Relaxed structures from a DFT study of these cases:
- an inhibitor layer of 2,2,6,6-tetramethyl-3,5-heptanedione (enol) (bound by Hthd → C11H19O2* + ½ H2) on bare W(110)
- a full inhibitor layer of 2,2,6,6-tetramethyl-3,5-heptanedione (enol) (bound by Hthd → C11H19O2* + ½ H2) on bare W(110)

They can include metastable forms and reference structures, such as a clean host or a free molecule. Learned potentials proposed many of the starting structures, and made any amorphous part.

A slab (C11H19O2W84), relaxed in r2SCAN+rVV10 with the first 42 atoms held:
116
Lattice="12.9382 0 0 -5.9863 11.47 0 0 0 27.5" pbc="T T F"
W 3.862 0.273 6
W 11.586 0.819 6
W 6.373 1.365 6
W 1.159 1.912 6
W 8.883 2.458 6
W 3.669 3.004 6
W -1.545 3.55 6
W 6.179 4.096 6
W 0.965 4.643 6
W 8.69 5.189 6
W 3.476 5.735 6
W -1.738 6.281 6
W 5.986 6.827 6
W 0.772 7.374 6
W 8.497 7.92 6
W 3.283 8.466 6
W -1.931 9.012 6
W 5.793 9.558 6
W 0.579 10.104 6
W -4.635 10.651 6
W 3.09 11.197 6
W 0 0 8.235
W 7.724 0.546 8.235
W 2.51 1.092 8.235
W 10.235 1.639 8.235
W 5.021 2.185 8.235
W -0.193 2.731 8.235
W 7.531 3.277 8.235
W 2.317 3.823 8.235
W 10.042 4.37 8.235
W 4.828 4.916 8.235
W -0.386 5.462 8.235
W 7.338 6.008 8.235
W 2.124 6.554 8.235
W -3.09 7.101 8.235
W 4.635 7.647 8.235
W -0.579 8.193 8.235
W 7.145 8.739 8.235
W 1.931 9.285 8.235
W -3.283 9.832 8.235
W 4.441 10.378 8.235
W -0.772 10.924 8.235
W 3.873 0.26 10.447
W 11.584 0.833 10.472
W 6.377 1.375 10.465
W 1.149 1.907 10.516
W 8.883 2.462 10.471
W 3.663 3.004 10.476
W -1.547 3.556 10.466
W 6.184 4.103 10.47
W 0.959 4.637 10.484
W 8.693 5.194 10.471
W 3.472 5.732 10.471
W -1.738 6.278 10.477
W 5.987 6.828 10.456
W 0.773 7.372 10.47
W 8.511 7.938 10.492
W 3.28 8.464 10.465
W -1.922 9.011 10.451
W 5.801 9.564 10.478
W 0.582 10.105 10.469
W -4.634 10.669 10.528
W 3.09 11.196 10.469
W 7.721 0.559 12.64
W 10.213 1.643 12.611
W 5.045 2.195 12.624
W 7.545 3.292 12.641
W 10.051 4.352 12.629
W 4.845 4.931 12.629
W -0.379 5.456 12.624
W 7.339 6.006 12.618
W 2.117 6.573 12.633
W -3.093 7.089 12.649
W 4.628 7.664 12.62
W -0.586 8.203 12.613
W 7.078 8.717 12.649
W 1.908 9.275 12.64
W 4.386 10.395 12.611
W -0.744 10.924 12.59
W 2.634 1.119 12.718
W -0.18 2.729 12.697
W 2.35 3.884 12.672
W -3.227 9.843 12.755
W 6.845 11.453 12.751
O 0.517 1.325 14.246
O 7.411 10.009 14.242
C 1.864 1.217 14.741
C -4.178 9.979 14.738
C -3.567 11.321 14.73
H 2.653 3.95 14.802
H -3.225 7.316 15.058
H 0.873 3.766 15.191
H 7.919 7.328 15.175
H -2.611 11.325 15.237
H 4.303 2.217 15.509
C 1.89 3.595 15.544
C 8.845 7.61 15.683
C 2.164 2.146 15.923
C -4.044 9.102 16.002
H -1.872 9.287 16.003
C 3.628 2.043 16.355
H 2.061 4.266 16.39
H 6.778 9.079 16.522
H 8.918 7.018 16.599
C -2.71 9.379 16.701
H 3.867 1.075 16.797
H 0.203 1.756 16.801
C 7.724 9.414 16.949
C 1.252 1.777 17.104
H 3.835 2.806 17.108
H -5.295 10.483 17.14
H -2.685 10.37 17.155
H 1.521 0.798 17.501
H -2.562 8.648 17.498
H 1.365 2.506 17.909
H 7.873 8.904 17.904
